Relaxed structures: Im-3m Ta(110) on I4/mmm VNi3(112)

11 cells of Ta(110) on 4 of VNi3(112), with [1-15] along [11-1]; the film is strained by +3.9% and −2.8% in the plane and −0.3% along its normal. The learned potential PET-MAD placed the film on the substrate, for up to three pairs of terminations. DFT then relaxed up to 6 Å on each side of the interface, with the rest of the substrate held and the rest of the film rigid, and the same atoms of each slab alone.

The interface (Ni72Ta55V24), relaxed in r2SCAN+rVV10:
151
Lattice="8.6499 0 0 0 9.8542 0 0 0 34.56" pbc="T T F"
Ni 1.639 0 6.521
Ni 5.964 0 6.521
Ni 3.796 1.215 6.545
Ni 8.121 1.215 6.545
Ni 3.796 3.714 6.546
Ni 8.121 3.714 6.546
Ni 1.639 4.927 6.521
Ni 5.964 4.927 6.521
Ni 3.796 6.142 6.545
Ni 8.121 6.142 6.545
Ni 3.796 8.641 6.546
Ni 8.121 8.641 6.546
V 1.658 2.464 6.605
V 5.983 2.464 6.605
V 1.658 7.391 6.605
V 5.983 7.391 6.605
V 3.041 0 8.491
V 7.366 0 8.491
Ni 3.06 2.463 8.522
Ni 7.385 2.463 8.522
V 3.041 4.927 8.491
V 7.366 4.927 8.491
Ni 3.06 7.391 8.522
Ni 7.385 7.391 8.522
Ni 0.896 1.237 8.55
Ni 5.221 1.237 8.55
Ni 0.896 3.687 8.55
Ni 5.221 3.687 8.55
Ni 0.896 6.164 8.55
Ni 5.221 6.164 8.55
Ni 0.896 8.614 8.55
Ni 5.221 8.614 8.55
Ni 2.299 1.23 10.547
Ni 6.624 1.23 10.547
Ni 2.299 3.695 10.548
Ni 6.624 3.695 10.548
Ni 2.299 6.157 10.547
Ni 6.624 6.157 10.547
Ni 2.299 8.622 10.548
Ni 6.624 8.622 10.548
Ni 0.129 0.001 10.554
Ni 4.454 0.001 10.554
V 0.136 2.463 10.568
V 4.461 2.463 10.568
Ni 0.129 4.928 10.554
Ni 4.454 4.928 10.554
V 0.136 7.39 10.568
V 4.461 7.39 10.568
Ni 1.533 2.458 12.548
Ni 8.007 3.691 12.547
V 1.518 4.946 12.546
V 5.848 4.932 12.537
V 5.856 0.001 12.577
Ni 3.695 1.236 12.588
Ni 8.007 1.216 12.566
Ni 5.848 2.465 12.55
Ni 3.681 3.706 12.572
Ni 3.682 6.17 12.569
Ni 8.019 6.168 12.58
Ni 1.535 7.394 12.587
Ni 5.863 7.398 12.577
Ni 3.694 8.625 12.589
Ni 8.021 8.622 12.605
V 1.537 9.834 12.555
Ni 0.79 1.206 14.528
V 7.287 2.431 14.549
Ni 0.785 3.73 14.51
Ni 7.223 4.923 14.537
Ni 5.074 6.16 14.549
Ni 2.92 0.012 14.595
Ni 5.122 1.247 14.62
V 2.949 2.502 14.6
Ni 5.082 3.695 14.567
Ni 2.893 4.963 14.595
Ni 0.76 6.183 14.635
Ni 5.099 8.621 14.618
Ni 7.242 9.834 14.648
V 2.939 7.399 14.655
V 7.252 7.397 14.666
Ni 0.776 8.605 14.65
Ni 0.064 2.485 16.431
Ni 6.534 3.617 16.517
V 4.306 4.869 16.537
V 8.527 4.941 16.54
V 0.095 0.021 16.605
V 4.329 0.06 16.561
Ni 2.171 1.336 16.588
Ni 2.078 3.796 16.625
Ni 6.39 6.061 16.573
Ni 4.326 7.316 16.648
Ni 6.605 1.207 16.731
Ni 4.355 2.495 16.713
Ni 2.249 8.687 16.704
Ni 2.131 6.187 16.754
Ni 8.588 7.38 16.805
Ni 6.427 8.613 16.764
Ta 8.383 2.3 18.798
Ta 3.004 3.186 18.842
Ta 2.137 0.518 18.901
Ta 5.31 1.361 18.903
Ta 5.991 4.133 18.852
Ta 0.695 5.034 18.93
Ta 3.711 5.896 18.909
Ta 6.933 6.765 18.854
Ta 1.369 7.728 18.897
Ta 4.487 8.573 18.888
Ta 7.651 9.443 18.932
Ta 0.578 0.071 21.225
Ta 3.731 0.971 21.211
Ta 6.883 1.876 21.183
Ta 1.357 2.742 21.163
Ta 4.508 3.658 21.211
Ta 7.648 4.548 21.176
Ta 2.149 5.435 21.203
Ta 5.316 6.343 21.204
Ta 8.445 7.227 21.221
Ta 2.938 8.137 21.23
Ta 6.093 9.043 21.202
Ta 2.155 0.515 23.506
Ta 5.301 1.411 23.506
Ta 8.446 2.307 23.506
Ta 2.942 3.203 23.506
Ta 6.087 4.099 23.506
Ta 0.582 4.995 23.506
Ta 3.728 5.891 23.506
Ta 6.873 6.786 23.506
Ta 1.369 7.682 23.506
Ta 4.514 8.578 23.506
Ta 7.66 9.474 23.506
Ta 0.581 0.068 25.861
Ta 3.727 0.964 25.861
Ta 6.872 1.86 25.861
Ta 1.368 2.756 25.861
Ta 4.513 3.651 25.861
Ta 7.659 4.547 25.861
Ta 2.154 5.443 25.861
Ta 5.3 6.339 25.861
Ta 8.445 7.235 25.861
Ta 2.941 8.131 25.861
Ta 6.086 9.026 25.861
Ta 2.152 0.513 28.061
Ta 5.297 1.409 28.061
Ta 8.442 2.305 28.061
Ta 2.938 3.201 28.061
Ta 6.083 4.097 28.061
Ta 0.579 4.993 28.061
Ta 3.724 5.888 28.061
Ta 6.87 6.784 28.061
Ta 1.365 7.68 28.061
Ta 4.511 8.576 28.061
Ta 7.656 9.472 28.061

The strained slab of Im-3m Ta(110) alone (Ta55), relaxed in r2SCAN+rVV10:
55
Lattice="8.6499 0 0 0 9.8542 0 0 0 22.4" pbc="T T F"
Ta 2.135 0.538 6.638
Ta 5.28 1.435 6.638
Ta 8.426 2.331 6.637
Ta 2.921 3.226 6.638
Ta 6.067 4.123 6.638
Ta 0.562 5.017 6.638
Ta 3.707 5.914 6.638
Ta 6.853 6.812 6.638
Ta 1.348 7.705 6.638
Ta 4.494 8.601 6.638
Ta 7.641 9.499 6.638
Ta 0.563 0.091 8.866
Ta 3.708 0.987 8.865
Ta 6.854 1.882 8.865
Ta 1.349 2.778 8.866
Ta 4.494 3.674 8.865
Ta 7.64 4.569 8.866
Ta 2.135 5.466 8.866
Ta 5.28 6.362 8.865
Ta 8.426 7.257 8.866
Ta 2.921 8.153 8.866
Ta 6.067 9.049 8.865
Ta 2.136 0.538 11.2
Ta 5.281 1.434 11.2
Ta 8.427 2.33 11.2
Ta 2.922 3.225 11.2
Ta 6.068 4.121 11.2
Ta 0.563 5.017 11.2
Ta 3.709 5.913 11.2
Ta 6.854 6.809 11.2
Ta 1.349 7.705 11.2
Ta 4.495 8.601 11.2
Ta 7.64 9.496 11.2
Ta 0.562 0.09 13.555
Ta 3.708 0.986 13.555
Ta 6.853 1.882 13.555
Ta 1.349 2.778 13.555
Ta 4.494 3.674 13.555
Ta 7.639 4.57 13.555
Ta 2.135 5.465 13.555
Ta 5.28 6.361 13.555
Ta 8.426 7.257 13.555
Ta 2.921 8.153 13.555
Ta 6.067 9.049 13.555
Ta 2.132 0.536 15.756
Ta 5.278 1.432 15.756
Ta 8.423 2.328 15.756
Ta 2.919 3.224 15.756
Ta 6.064 4.119 15.756
Ta 0.56 5.015 15.756
Ta 3.705 5.911 15.756
Ta 6.85 6.807 15.756
Ta 1.346 7.703 15.756
Ta 4.491 8.598 15.756
Ta 7.637 9.494 15.756
